Relaxed structures: P3121 Te(10-10) on Fm-3m MgO(100)

2 cells of Te(10-10) on 6 of MgO(100), with [0001] along [011]; the film is strained by −0.5% and −0.6% in the plane and +0.9% along its normal. The learned potential PET-MAD placed the film on the substrate, for up to three pairs of terminations. DFT then relaxed up to 6 Å on each side of the interface, with the rest of the substrate held and the rest of the film rigid, and the same atoms of each slab alone.

The interface (Mg54O54Te36), relaxed in r2SCAN+rVV10:
144
Lattice="5.9181 0 0 0 8.8772 0 0 0 56" pbc="T T F"
Mg 2.956 0 7.369
Mg 5.915 0 7.369
O 1.477 1.479 7.353
O 4.436 1.479 7.353
Mg 2.956 2.959 7.369
Mg 5.915 2.959 7.369
O 1.477 4.438 7.353
O 4.436 4.438 7.353
Mg 2.956 5.918 7.369
Mg 5.915 5.918 7.369
O 1.477 7.397 7.353
O 4.436 7.397 7.353
O 2.956 -0.001 9.476
O 5.915 -0.001 9.476
Mg 1.477 1.479 9.457
Mg 4.436 1.479 9.457
O 2.956 2.958 9.476
O 5.915 2.958 9.476
Mg 1.477 4.439 9.457
Mg 4.436 4.439 9.457
O 2.956 5.918 9.476
O 5.915 5.918 9.476
Mg 1.477 7.397 9.457
Mg 4.436 7.397 9.457
Mg 2.957 0 11.551
Mg 5.916 0 11.551
O 1.478 1.479 11.569
O 4.437 1.479 11.569
Mg 2.957 2.959 11.551
Mg 5.916 2.959 11.551
O 1.478 4.438 11.569
O 4.437 4.438 11.569
Mg 2.957 5.918 11.551
Mg 5.916 5.918 11.551
O 1.478 7.397 11.569
O 4.437 7.397 11.569
O 0 0 13.652
O 2.959 0 13.652
Mg 1.48 1.48 13.652
Mg 4.439 1.48 13.652
O 0 2.959 13.652
O 2.959 2.959 13.652
Mg 1.48 4.439 13.652
Mg 4.439 4.439 13.652
O 0 5.918 13.652
O 2.959 5.918 13.652
Mg 1.48 7.398 13.652
Mg 4.439 7.398 13.652
Mg 0 0 15.744
Mg 2.959 0 15.744
O 1.48 1.48 15.744
O 4.439 1.48 15.744
Mg 0 2.959 15.744
Mg 2.959 2.959 15.744
O 1.48 4.439 15.744
O 4.439 4.439 15.744
Mg 0 5.918 15.744
Mg 2.959 5.918 15.744
O 1.48 7.398 15.744
O 4.439 7.398 15.744
O 0 0 17.836
O 2.959 0 17.836
Mg 1.48 1.48 17.836
Mg 4.439 1.48 17.836
O 0 2.959 17.836
O 2.959 2.959 17.836
Mg 1.48 4.439 17.836
Mg 4.439 4.439 17.836
O 0 5.918 17.836
O 2.959 5.918 17.836
Mg 1.48 7.398 17.836
Mg 4.439 7.398 17.836
O 1.48 1.479 19.938
O 4.439 1.479 19.937
Mg 0 2.96 19.936
Mg 2.96 2.96 19.936
O 1.48 4.44 19.939
O 4.439 4.44 19.939
Mg 0.001 5.917 19.937
Mg 2.96 5.917 19.937
O 1.48 7.396 19.939
O 4.439 7.396 19.938
Mg 0 8.876 19.935
Mg 2.96 8.876 19.935
Mg 1.483 1.479 22.035
Mg 4.438 1.48 22.037
O 0.001 2.96 22.034
O 2.961 2.961 22.033
Mg 1.482 4.438 22.043
Mg 4.439 4.438 22.045
O -0.001 5.919 22.046
O 2.962 5.918 22.045
Mg 1.483 7.396 22.044
Mg 4.438 7.394 22.039
O 2.963 8.873 22.034
O 5.917 8.873 22.034
Mg 0.008 0.02 24.109
Mg 2.954 0.011 24.129
O 1.485 1.476 24.139
O 4.437 1.476 24.144
Mg 0.011 2.948 24.124
Mg 2.957 2.953 24.123
Mg 0.013 5.904 24.14
Mg 2.952 5.909 24.149
O 1.484 4.434 24.161
O 4.437 4.435 24.169
O 1.484 7.405 24.158
O 4.434 7.399 24.184
Te 5.505 7.383 26.998
Te 5.464 3.14 27.18
Te 3.484 1.319 28.007
Te 3.437 5.768 28.016
Te 1.545 3.083 29.138
Te 1.489 7.557 29.06
Te 5.436 0.897 30.96
Te 5.449 5.336 30.951
Te 3.459 3.573 31.982
Te 3.459 8.012 31.982
Te 1.491 0.899 33.01
Te 1.491 5.338 33.01
Te 5.439 3.125 34.848
Te 5.439 7.564 34.848
Te 3.459 1.354 35.886
Te 3.459 5.792 35.886
Te 1.491 3.119 36.915
Te 1.491 7.557 36.915
Te 5.439 0.906 38.753
Te 5.439 5.344 38.753
Te 3.459 3.573 39.79
Te 3.459 8.012 39.79
Te 1.491 0.899 40.819
Te 1.491 5.338 40.819
Te 5.439 3.125 42.657
Te 5.439 7.564 42.657
Te 3.459 1.354 43.695
Te 3.459 5.792 43.695
Te 1.463 3.108 44.715
Te 1.463 7.547 44.715
Te 5.31 0.883 46.629
Te 5.31 5.321 46.629
Te 3.34 3.572 47.752
Te 3.34 8.01 47.752
Te 1.332 0.821 48.672
Te 1.332 5.259 48.672

The strained slab of P3121 Te(10-10) alone (Te36), relaxed in r2SCAN+rVV10:
36
Lattice="5.9181 0 0 0 8.8772 0 0 0 35.84" pbc="T T F"
Te 5.533 2.967 7.13
Te 5.53 7.405 7.131
Te 3.528 1.259 8.082
Te 3.525 5.696 8.08
Te 1.554 3.023 9.148
Te 1.553 7.463 9.147
Te 5.423 0.812 11.039
Te 5.423 5.25 11.039
Te 3.427 3.497 12.068
Te 3.427 7.936 12.068
Te 1.46 0.823 13.097
Te 1.46 5.262 13.097
Te 5.407 3.049 14.934
Te 5.407 7.488 14.934
Te 3.427 1.278 15.972
Te 3.427 5.716 15.972
Te 1.46 3.043 17.001
Te 1.46 7.481 17.001
Te 5.407 0.83 18.839
Te 5.407 5.268 18.839
Te 3.427 3.497 19.876
Te 3.427 7.936 19.876
Te 1.46 0.823 20.905
Te 1.46 5.262 20.905
Te 5.407 3.049 22.743
Te 5.407 7.488 22.743
Te 3.427 1.278 23.781
Te 3.427 5.716 23.781
Te 1.431 3.032 24.801
Te 1.431 7.471 24.801
Te 5.278 0.807 26.715
Te 5.278 5.245 26.715
Te 3.308 3.496 27.838
Te 3.308 7.934 27.838
Te 1.3 0.745 28.758
Te 1.3 5.183 28.758
